Relaxed structures: P63/mmc Re(0001) on P-3m1 Pr2O2Se(0001)

9 cells of Re(0001) on 4 of Pr2O2Se(0001), with [2-1-10] along [11-20]; the film is strained by −2.4% and −2.4% in the plane and +1.3% along its normal. The learned potential PET-MAD placed the film on the substrate, for up to three pairs of terminations. DFT then relaxed up to 6 Å on each side of the interface, with the rest of the substrate held and the rest of the film rigid, and the same atoms of each slab alone.

The interface (O24Pr24Re54Se12), relaxed in r2SCAN+rVV10:
114
Lattice="8.0568 0 0 -4.0284 6.9774 0 0 0 48" pbc="T T F"
O -0.002 2.324 7.355
O 4.027 2.324 7.355
O -2.016 5.813 7.355
O 2.012 5.813 7.355
Pr 2.011 1.163 7.917
Pr 6.04 1.163 7.917
Pr -0.003 4.651 7.917
Pr 4.026 4.651 7.917
Se -0.001 0.003 10.01
Se 4.027 0.003 10.01
Se -2.015 3.492 10.01
Se 2.013 3.492 10.01
Pr 0 2.326 12.102
Pr 4.028 2.326 12.102
Pr -2.014 5.814 12.102
Pr 2.014 5.814 12.102
O 2.014 1.163 12.716
O 6.043 1.163 12.716
O 0 4.652 12.716
O 4.028 4.652 12.716
O 0 2.326 14.493
O 4.028 2.326 14.493
O -2.014 5.814 14.493
O 2.014 5.814 14.493
Pr 2.014 1.163 15.107
Pr 6.043 1.163 15.107
Pr 0 4.652 15.107
Pr 4.028 4.652 15.107
Se 0 0 17.145
Se 4.028 0 17.145
Se -2.014 3.489 17.145
Se 2.014 3.489 17.145
Pr 0 2.326 19.183
Pr 4.028 2.326 19.183
Pr -2.014 5.814 19.183
Pr 2.014 5.814 19.183
O 2.014 1.163 19.798
O 6.043 1.163 19.798
O 0 4.652 19.798
O 4.028 4.652 19.798
O 0 2.326 21.575
O 4.028 2.326 21.575
O -2.014 5.814 21.575
O 2.014 5.814 21.575
Pr 2.013 1.161 22.196
Pr 6.035 1.161 22.196
Pr -0.004 4.655 22.196
Pr 4.024 4.652 22.177
Se 2.061 3.525 24.218
Se 5.967 3.523 24.218
Se 4.013 6.909 24.216
Se -0.014 6.971 24.261
Pr -0.022 2.332 26.07
Pr 4.001 2.302 26.314
Pr -2.035 5.818 26.323
Pr 1.983 5.822 26.317
O 1.897 1.203 26.793
O 6.11 1.208 26.788
O -0.024 4.556 26.824
O 3.995 4.634 27.135
Re 1.354 1.446 28.931
Re 6.623 1.451 28.917
Re -0.043 3.855 28.964
Re 3.979 6.083 29.139
Re 2.669 3.825 29.169
Re 5.3 3.82 29.165
Re 3.979 1.465 29.265
Re -1.384 6.138 29.278
Re 1.281 6.137 29.271
Re -0.049 2.244 31.152
Re 2.611 2.248 31.272
Re 5.363 2.243 31.274
Re -1.369 4.536 31.281
Re 1.274 4.548 31.275
Re 3.979 4.577 31.323
Re -2.747 6.921 31.273
Re 2.65 6.929 31.263
Re -0.034 6.89 31.389
Re 1.297 1.471 33.61
Re 3.986 1.481 33.606
Re 6.675 1.475 33.598
Re -0.046 3.787 33.596
Re 2.642 3.791 33.607
Re 5.328 3.795 33.611
Re -1.394 6.117 33.605
Re 1.306 6.118 33.602
Re 3.988 6.126 33.61
Re -0.03 2.237 35.809
Re 2.656 2.237 35.809
Re 5.341 2.237 35.809
Re -1.373 4.563 35.809
Re 1.313 4.563 35.809
Re 3.998 4.563 35.809
Re -2.716 6.888 35.809
Re -0.03 6.888 35.809
Re 2.656 6.888 35.809
Re 1.313 1.462 38.084
Re 3.998 1.462 38.084
Re 6.684 1.462 38.084
Re -0.03 3.788 38.084
Re 2.655 3.788 38.084
Re 5.341 3.788 38.084
Re -1.373 6.114 38.084
Re 1.313 6.114 38.084
Re 3.998 6.114 38.084
Re -0.03 2.237 40.261
Re 2.655 2.237 40.261
Re 5.341 2.237 40.261
Re -1.373 4.563 40.261
Re 1.313 4.563 40.261
Re 3.998 4.563 40.261
Re -2.716 6.888 40.261
Re -0.03 6.888 40.261
Re 2.655 6.888 40.261

The strained slab of P63/mmc Re(0001) alone (Re54), relaxed in r2SCAN+rVV10:
54
Lattice="8.0568 0 0 -4.0284 6.9774 0 0 0 25.6" pbc="T T F"
Re 1.315 1.56 7.255
Re 4 1.56 7.255
Re 6.686 1.56 7.255
Re -0.028 3.885 7.255
Re 2.658 3.885 7.255
Re 5.343 3.885 7.255
Re -1.371 6.211 7.255
Re 1.315 6.211 7.255
Re 4 6.211 7.255
Re 1.328 0.001 9.391
Re 4.014 0.001 9.391
Re 6.699 0.001 9.391
Re -0.015 2.327 9.391
Re 2.671 2.327 9.391
Re 5.357 2.327 9.391
Re -1.357 4.653 9.391
Re 1.328 4.653 9.391
Re 4.014 4.653 9.391
Re 1.313 1.561 11.719
Re 3.999 1.561 11.719
Re 6.684 1.561 11.719
Re -0.03 3.887 11.719
Re 2.656 3.887 11.719
Re 5.341 3.887 11.719
Re -1.373 6.212 11.719
Re 1.313 6.212 11.719
Re 3.999 6.212 11.719
Re -0.002 2.32 13.925
Re 2.683 2.32 13.925
Re 5.369 2.32 13.925
Re -1.345 4.646 13.925
Re 1.34 4.646 13.925
Re 4.026 4.646 13.925
Re -2.688 6.972 13.925
Re -0.002 6.972 13.925
Re 2.683 6.972 13.925
Re 1.34 1.546 16.2
Re 4.026 1.546 16.2
Re 6.712 1.546 16.2
Re -0.002 3.871 16.2
Re 2.683 3.871 16.2
Re 5.369 3.871 16.2
Re -1.345 6.197 16.2
Re 1.34 6.197 16.2
Re 4.026 6.197 16.2
Re -0.002 2.32 18.378
Re 2.683 2.32 18.378
Re 5.369 2.32 18.378
Re -1.345 4.646 18.378
Re 1.34 4.646 18.378
Re 4.026 4.646 18.378
Re -2.688 6.972 18.378
Re -0.003 6.972 18.378
Re 2.683 6.972 18.378
